Relaxed structures from a DFT study of Si on In's site at the antiphase boundary on (110) in InAs (F-43m)

They can include metastable forms and reference structures, such as a clean host or a free molecule. Learned potentials proposed many of the starting structures, and made any amorphous part.

A guest at one site (As64In63Si, charge +1), relaxed in r2SCAN:
128
Lattice="8.6396 -6.1091 0 8.6396 6.1091 0 0 0 34.6394" pbc="T T T"
As 4.333 -1.224 1.019
As 8.64 -1.237 1.017
As 12.948 -1.224 1.019
In 6.479 -2.765 1.064
In 10.801 -2.765 1.064
In 6.472 3.36 1.083
In 10.809 3.36 1.083
As 8.64 4.875 1.069
In 8.641 0.304 3.149
In 8.641 -5.797 3.205
As 6.461 -4.316 3.232
As 10.82 -4.316 3.232
In 4.367 0.293 3.173
In 12.915 0.293 3.172
As 6.507 1.862 3.278
As 10.775 1.862 3.278
As 4.37 -1.255 5.323
As 12.911 -1.255 5.323
As 8.641 -1.21 5.315
In 6.537 -2.787 5.373
In 10.745 -2.786 5.373
In 6.463 3.396 5.45
In 10.819 3.396 5.45
As 8.641 5.005 5.508
Si 8.641 -5.929 7.541
As 6.628 -4.522 7.511
As 10.654 -4.522 7.511
As 6.451 1.719 7.534
As 10.831 1.719 7.533
In 4.307 0.087 7.585
In 8.641 0.144 7.584
In 12.976 0.087 7.585
In 8.641 4.539 9.568
As 6.533 -3.33 9.674
As 10.749 -3.33 9.674
In 4.358 -1.726 9.659
In 8.641 -1.677 9.664
In 12.923 -1.726 9.659
As 6.508 2.903 9.675
As 10.774 2.903 9.675
In 2.18 1.187 11.85
In 6.507 1.241 11.834
In 10.775 1.241 11.834
In 15.102 1.188 11.849
As 4.361 -0.311 11.894
As 8.641 -0.31 11.917
As 12.921 -0.311 11.893
As 8.641 5.806 11.876
As 6.478 -3.353 13.984
As 10.804 -3.352 13.984
As 6.471 2.776 13.987
As 10.81 2.776 13.987
In 4.334 -1.807 14.078
In 8.64 -1.829 14.081
In 12.947 -1.807 14.078
In 8.64 4.28 14.053
As 4.323 -0.286 16.225
As 8.64 -0.289 16.219
As 12.957 -0.286 16.225
In 2.161 1.236 16.164
In 6.482 1.241 16.162
In 10.799 1.242 16.162
In 15.12 1.236 16.164
As 8.64 5.818 16.197
As 6.482 -3.343 18.318
As 10.798 -3.343 18.318
As 6.481 2.769 18.318
As 10.799 2.769 18.318
In 4.322 -1.818 18.395
In 8.64 -1.814 18.395
In 12.958 -1.818 18.395
In 8.64 4.296 18.38
In 2.16 1.235 20.475
In 6.481 1.238 20.475
In 10.799 1.238 20.475
In 15.12 1.235 20.475
As 8.64 5.819 20.548
As 4.321 -0.288 20.556
As 8.64 -0.288 20.557
As 12.959 -0.288 20.556
As 6.48 -3.361 22.632
As 10.799 -3.361 22.632
As 6.48 2.75 22.632
As 10.8 2.75 22.632
In 4.321 -1.843 22.717
In 8.64 -1.843 22.718
In 12.958 -1.843 22.717
In 8.64 4.268 22.715
As 4.32 -0.194 24.852
As 8.64 -0.193 24.852
As 12.959 -0.194 24.852
In 2.16 1.382 24.898
In 6.48 1.383 24.898
In 10.799 1.383 24.898
In 15.119 1.382 24.898
As 8.64 5.914 24.854
In 6.481 -2.904 26.978
In 10.799 -2.904 26.978
As 4.321 -1.327 27.029
As 8.64 -1.326 27.029
As 12.959 -1.327 27.029
In 6.479 3.205 26.981
In 10.8 3.205 26.981
As 8.64 4.781 27.033
In 8.64 -5.79 29.17
As 6.48 -4.271 29.247
As 10.799 -4.271 29.247
In 4.321 0.323 29.16
In 8.64 0.324 29.159
In 12.958 0.323 29.16
As 6.48 1.842 29.251
As 10.799 1.842 29.251
As 4.323 -1.232 31.324
As 8.64 -1.228 31.325
As 12.957 -1.232 31.324
As 8.64 4.881 31.345
In 6.483 -2.757 31.399
In 10.797 -2.757 31.399
In 6.481 3.355 31.406
In 10.799 3.355 31.406
In 8.64 -5.817 33.516
In 4.326 0.298 33.48
In 8.64 0.299 33.486
In 12.954 0.298 33.48
As 6.48 -4.293 33.556
As 10.801 -4.293 33.555
As 6.481 1.829 33.569
As 10.799 1.829 33.569

A guest at one site (As64In63Si, charge +1), relaxed in r2SCAN:
128
Lattice="8.6396 -6.1091 0 8.6396 6.1091 0 0 0 34.6394" pbc="T T T"
As 8.619 -1.267 1.016
As 12.981 -1.267 1.016
As 4.296 -1.204 1.045
As 8.664 4.905 1.045
In 6.436 -2.775 1.101
In 10.8 -2.748 1.126
In 6.524 3.334 1.101
In 10.8 3.348 1.071
In 8.626 -5.801 3.21
In 8.7 0.234 3.163
In 12.898 0.234 3.163
In 4.333 0.308 3.21
As 10.799 1.823 3.248
As 6.433 -4.343 3.26
As 6.526 1.766 3.26
As 10.799 -4.199 3.427
As 8.829 -1.37 5.318
As 12.771 -1.37 5.318
As 4.369 -1.251 5.32
As 8.592 4.858 5.32
In 6.532 -2.795 5.395
Si 10.8 -2.76 5.373
In 6.428 3.314 5.394
In 10.8 3.376 5.396
As 10.8 -4.292 7.32
In 8.647 -5.939 7.543
As 6.451 -4.422 7.506
In 4.313 0.17 7.543
As 6.509 1.687 7.506
As 10.8 1.735 7.521
In 8.692 0.104 7.583
In 12.908 0.104 7.583
As 10.801 -3.247 9.582
As 6.434 -3.252 9.667
In 8.616 -1.701 9.662
In 12.986 -1.701 9.662
In 4.281 -1.641 9.653
As 10.801 2.85 9.705
As 6.528 2.857 9.667
In 8.681 4.468 9.653
In 2.161 1.218 11.785
In 6.497 1.226 11.83
In 10.801 1.196 11.843
In 15.104 1.226 11.83
As 4.329 -0.285 11.908
As 8.638 -0.319 11.908
As 12.963 -0.319 11.908
As 8.633 5.824 11.908
As 10.801 -3.341 13.949
As 6.475 -3.338 13.984
As 6.488 2.771 13.984
As 10.801 2.769 13.979
In 4.318 -1.809 14.075
In 8.639 -1.82 14.081
In 12.963 -1.82 14.081
In 8.644 4.3 14.075
In 2.161 1.246 16.139
As 4.321 -0.28 16.22
As 8.644 -0.286 16.223
As 12.959 -0.285 16.223
In 6.485 1.242 16.159
In 10.801 1.246 16.16
In 15.117 1.243 16.159
As 8.641 5.829 16.22
As 6.48 -3.336 18.318
As 10.801 -3.339 18.307
As 6.482 2.773 18.318
As 10.801 2.774 18.319
In 4.321 -1.808 18.393
In 8.642 -1.812 18.394
In 12.96 -1.812 18.394
In 8.642 4.301 18.393
In 2.161 1.244 20.47
In 6.482 1.244 20.474
In 10.801 1.243 20.475
In 15.119 1.244 20.474
As 4.321 -0.281 20.557
As 8.641 -0.283 20.558
As 12.96 -0.283 20.558
As 8.641 5.828 20.557
As 6.48 -3.354 22.635
As 10.801 -3.355 22.635
As 6.482 2.755 22.635
As 10.801 2.756 22.635
In 4.321 -1.835 22.718
In 8.641 -1.837 22.719
In 12.96 -1.837 22.719
In 8.641 4.274 22.718
As 4.321 -0.187 24.858
As 8.641 -0.19 24.858
As 12.96 -0.19 24.858
In 2.161 1.389 24.903
In 6.482 1.389 24.9
In 10.8 1.388 24.9
In 15.119 1.389 24.9
As 8.64 5.922 24.858
In 6.479 -2.9 26.984
In 10.8 -2.903 26.995
As 4.32 -1.321 27.035
As 8.64 -1.324 27.035
As 12.96 -1.324 27.035
In 6.482 3.209 26.984
In 10.8 3.21 26.982
As 8.641 4.788 27.035
In 8.64 -5.783 29.168
In 4.32 0.326 29.168
In 8.642 0.323 29.165
In 12.957 0.323 29.165
As 6.478 -4.268 29.255
As 10.8 -4.266 29.272
As 6.483 1.841 29.255
As 10.8 1.844 29.254
As 4.318 -1.226 31.337
As 8.64 -1.238 31.329
As 12.96 -1.238 31.329
As 8.642 4.883 31.337
In 6.474 -2.756 31.409
In 10.8 -2.761 31.438
In 6.486 3.353 31.409
In 10.8 3.352 31.412
In 8.633 -5.808 33.496
In 4.327 0.301 33.496
In 8.638 0.284 33.486
In 12.961 0.284 33.486
As 6.468 -4.284 33.573
As 10.8 -4.292 33.614
As 6.492 1.825 33.572
As 10.8 1.809 33.568

A guest at one site (As64In63Si, charge +1), relaxed in r2SCAN:
128
Lattice="8.6396 -6.1091 0 8.6396 6.1091 0 0 0 34.6394" pbc="T T T"
As 4.364 -1.284 1.018
As 12.916 -1.284 1.018
As 8.64 -1.238 1.004
In 6.535 -2.823 1.075
In 10.745 -2.824 1.075
In 6.475 3.369 1.131
In 10.806 3.369 1.131
As 8.64 4.993 1.203
Si 8.64 -5.837 3.174
As 6.657 -4.444 3.239
As 10.623 -4.444 3.239
In 4.283 0.231 3.157
In 12.997 0.231 3.157
In 8.64 0.283 3.152
As 6.445 1.791 3.248
As 10.835 1.791 3.248
As 8.64 4.999 5.135
As 4.371 -1.27 5.303
As 12.91 -1.27 5.303
As 8.64 -1.213 5.315
In 6.544 -2.797 5.398
In 10.737 -2.797 5.398
In 6.472 3.398 5.351
In 10.809 3.398 5.351
In 8.641 -5.97 7.519
As 6.464 -4.419 7.519
As 10.817 -4.419 7.519
As 6.506 1.762 7.493
As 10.775 1.762 7.493
In 4.372 0.139 7.564
In 12.91 0.139 7.564
In 8.64 0.154 7.592
In 8.64 4.421 9.618
As 6.482 -3.267 9.687
As 10.799 -3.267 9.687
In 4.336 -1.671 9.66
In 8.64 -1.685 9.657
In 12.945 -1.671 9.66
As 6.473 2.867 9.684
As 10.808 2.867 9.684
In 2.162 1.208 11.84
In 6.482 1.215 11.835
In 10.799 1.215 11.835
In 15.12 1.208 11.84
As 4.324 -0.305 11.915
As 8.641 -0.307 11.909
As 12.957 -0.305 11.915
As 8.641 5.801 11.877
As 6.483 -3.342 13.986
As 10.799 -3.342 13.986
As 6.481 2.77 13.983
As 10.8 2.77 13.984
In 4.323 -1.818 14.081
In 8.641 -1.815 14.081
In 12.958 -1.818 14.081
In 8.641 4.296 14.058
As 4.322 -0.284 16.225
As 8.641 -0.284 16.226
As 12.959 -0.284 16.225
In 2.16 1.241 16.161
In 6.481 1.244 16.16
In 10.8 1.244 16.16
In 15.121 1.241 16.16
As 8.641 5.822 16.212
As 6.481 -3.338 18.321
As 10.8 -3.338 18.321
As 6.48 2.773 18.321
As 10.801 2.773 18.321
In 4.322 -1.811 18.395
In 8.641 -1.811 18.395
In 12.959 -1.811 18.395
In 8.641 4.298 18.388
In 2.16 1.241 20.475
In 6.481 1.244 20.475
In 10.8 1.244 20.475
In 15.121 1.241 20.475
As 4.322 -0.282 20.561
As 8.641 -0.282 20.561
As 12.959 -0.282 20.561
As 8.641 5.825 20.558
As 6.482 -3.355 22.636
As 10.799 -3.355 22.636
As 6.48 2.757 22.637
As 10.801 2.757 22.637
In 4.322 -1.836 22.719
In 8.64 -1.836 22.718
In 12.959 -1.836 22.719
In 8.64 4.275 22.722
As 4.321 -0.188 24.859
As 8.64 -0.187 24.858
As 12.959 -0.189 24.859
In 2.16 1.387 24.899
In 6.48 1.39 24.9
In 10.801 1.389 24.9
In 15.12 1.387 24.899
As 8.64 5.919 24.87
In 6.483 -2.899 26.98
In 10.798 -2.9 26.98
As 4.323 -1.322 27.037
As 8.64 -1.318 27.036
As 12.958 -1.322 27.037
In 6.48 3.21 26.985
In 10.801 3.21 26.985
As 8.64 4.784 27.05
In 8.64 -5.79 29.191
As 6.481 -4.271 29.25
As 10.8 -4.271 29.25
In 4.326 0.329 29.162
In 8.64 0.33 29.165
In 12.954 0.328 29.162
As 6.482 1.852 29.263
As 10.799 1.852 29.263
As 4.333 -1.221 31.334
As 8.64 -1.236 31.328
As 12.948 -1.221 31.334
In 6.479 -2.762 31.4
In 10.802 -2.762 31.4
In 6.473 3.365 31.417
In 10.807 3.365 31.417
As 8.64 4.882 31.381
In 8.64 -5.795 33.536
In 4.365 0.288 33.505
In 8.64 0.299 33.475
In 12.915 0.288 33.505
As 6.458 -4.314 33.554
As 10.822 -4.314 33.554
As 6.507 1.857 33.593
As 10.774 1.857 33.593

A guest at one site (As64In63Si, charge +1), relaxed in r2SCAN:
128
Lattice="8.6396 -6.1091 0 8.6396 6.1091 0 0 0 34.6394" pbc="T T T"
Si 10.801 -2.786 1.05
As 8.819 -1.394 1.006
As 12.783 -1.394 1.005
As 4.357 -1.267 1.006
As 8.604 4.842 1.006
In 6.518 -2.829 1.079
In 6.444 3.28 1.079
In 10.801 3.333 1.081
As 10.8 -4.171 3.031
In 8.636 -5.789 3.102
In 4.325 0.32 3.102
As 6.434 -4.34 3.232
In 8.699 0.229 3.156
In 12.901 0.229 3.156
As 6.527 1.77 3.232
As 10.8 1.818 3.245
As 4.292 -1.173 5.277
As 8.622 -1.247 5.315
As 12.979 -1.247 5.315
As 8.67 4.937 5.277
In 6.434 -2.736 5.376
In 10.801 -2.729 5.352
In 6.528 3.374 5.376
In 10.801 3.384 5.406
As 6.468 -4.372 7.511
As 10.8 -4.396 7.482
As 6.492 1.738 7.511
As 10.8 1.727 7.515
In 8.629 -5.954 7.572
In 8.64 0.147 7.582
In 12.96 0.147 7.581
In 4.332 0.155 7.572
As 6.477 -3.247 9.693
As 10.8 -3.249 9.661
In 4.322 -1.667 9.658
In 8.639 -1.675 9.66
In 12.962 -1.674 9.66
As 6.484 2.862 9.693
As 10.8 2.865 9.691
In 8.639 4.442 9.658
In 2.161 1.222 11.824
In 6.483 1.216 11.84
In 10.8 1.22 11.839
In 15.117 1.216 11.84
As 4.32 -0.297 11.914
As 8.643 -0.302 11.915
As 12.958 -0.302 11.915
As 8.641 5.812 11.914
As 6.479 -3.335 13.99
As 10.8 -3.337 13.984
As 6.482 2.774 13.99
As 10.8 2.774 13.991
In 4.319 -1.81 14.081
In 8.641 -1.812 14.082
In 12.959 -1.812 14.082
In 8.641 4.3 14.081
As 4.321 -0.279 16.229
As 8.641 -0.281 16.23
As 12.96 -0.281 16.23
In 2.161 1.247 16.16
In 6.482 1.247 16.162
In 10.8 1.246 16.163
In 15.119 1.247 16.162
As 8.64 5.83 16.229
As 6.48 -3.334 18.326
As 10.8 -3.336 18.328
As 6.481 2.775 18.326
As 10.8 2.775 18.326
In 4.32 -1.807 18.396
In 8.641 -1.809 18.396
In 12.96 -1.809 18.396
In 8.641 4.302 18.396
In 2.161 1.245 20.483
In 6.481 1.244 20.477
In 10.8 1.243 20.476
In 15.119 1.244 20.477
As 4.321 -0.28 20.566
As 8.641 -0.282 20.565
As 12.96 -0.282 20.565
As 8.64 5.829 20.566
As 6.48 -3.354 22.641
As 6.481 2.755 22.641
As 10.8 2.756 22.64
As 10.8 -3.356 22.652
In 4.32 -1.836 22.72
In 8.641 -1.838 22.719
In 12.96 -1.838 22.719
In 8.64 4.274 22.72
As 4.321 -0.189 24.865
As 8.643 -0.193 24.864
As 12.958 -0.194 24.864
In 2.161 1.386 24.916
In 6.483 1.384 24.9
In 10.8 1.387 24.898
In 15.117 1.384 24.9
As 8.64 5.92 24.865
In 6.475 -2.902 26.981
In 10.8 -2.911 27.015
As 4.32 -1.32 27.044
As 8.64 -1.331 27.039
As 12.961 -1.331 27.039
In 6.486 3.207 26.981
In 10.8 3.207 26.983
As 8.641 4.789 27.044
In 8.632 -5.779 29.169
In 4.329 0.331 29.17
In 8.639 0.316 29.159
In 12.962 0.317 29.159
As 6.469 -4.261 29.259
As 10.8 -4.274 29.302
As 6.493 1.848 29.259
As 10.8 1.833 29.255
As 8.619 -1.262 31.32
As 12.982 -1.262 31.32
In 6.437 -2.77 31.427
In 10.801 -2.741 31.445
As 4.298 -1.2 31.353
In 6.524 3.339 31.426
In 10.8 3.353 31.398
As 8.664 4.909 31.353
In 8.632 -5.799 33.532
In 8.699 0.23 33.484
In 12.902 0.23 33.484
In 4.329 0.31 33.532
As 6.435 -4.343 33.569
As 6.527 1.766 33.568
As 10.8 1.818 33.557
As 10.8 -4.186 33.725
